Relaxed point defects in Zr2In (P63/mmc)

Each is one defect in a periodic cell, named by the atoms that it adds and removes. Nearby atoms may have rearranged, and its site needn't be the most stable one. Unless it was free, the lattice is the bulk crystal's, which may come from another functional.

One interstitial O atom (In16OZr32), relaxed in r2SCAN with the lattice free:
49
Lattice="-5.0191 -8.886 0 -10.0381 0.0001 0 0 0 -12.1388" pbc="T T T"
O -5.02 -7.838 -10.627
Zr -12.771 -7.375 -10.627
Zr -7.306 -7.375 -10.627
In -10.039 -6.019 -10.627
In -5.02 -5.488 -10.627
Zr -10.039 -3.048 -10.627
Zr -5.02 -2.722 -10.627
In -7.571 -1.46 -10.627
In -2.469 -1.46 -10.627
Zr -10.039 -8.869 -9.11
Zr -12.542 -4.466 -9.106
Zr -7.536 -4.466 -9.106
Zr -10.039 -0.235 -8.98
In -12.571 -7.431 -7.602
In -7.507 -7.432 -7.602
Zr -10.039 -5.936 -7.587
Zr -5.02 -5.88 -7.579
In -10.039 -3.006 -7.558
In -5.02 -2.963 -7.594
Zr -7.508 -1.493 -7.58
Zr -2.532 -1.493 -7.58
Zr -5.02 -8.857 -6.104
Zr -12.554 -4.466 -6.073
Zr -7.524 -4.466 -6.073
Zr -5.02 -0.008 -6.087
Zr -12.569 -7.436 -4.557
Zr -7.509 -7.436 -4.557
In -10.039 -5.955 -4.557
In -5.02 -5.899 -4.557
Zr -10.039 -3.018 -4.557
Zr -5.02 -2.96 -4.557
In -7.543 -1.492 -4.557
In -2.497 -1.492 -4.557
Zr -5.02 -8.857 -3.01
Zr -12.554 -4.466 -3.042
Zr -7.524 -4.466 -3.042
Zr -5.02 -0.008 -3.027
In -10.039 -3.006 -1.557
In -12.571 -7.431 -1.512
In -7.507 -7.432 -1.512
Zr -10.039 -5.936 -1.527
Zr -5.02 -5.88 -1.535
In -5.02 -2.963 -1.52
Zr -7.508 -1.493 -1.534
Zr -2.532 -1.493 -1.534
Zr -10.039 -0.235 -0.134
Zr -10.039 -8.869 -0.004
Zr -12.542 -4.466 -0.008
Zr -7.536 -4.466 -0.008
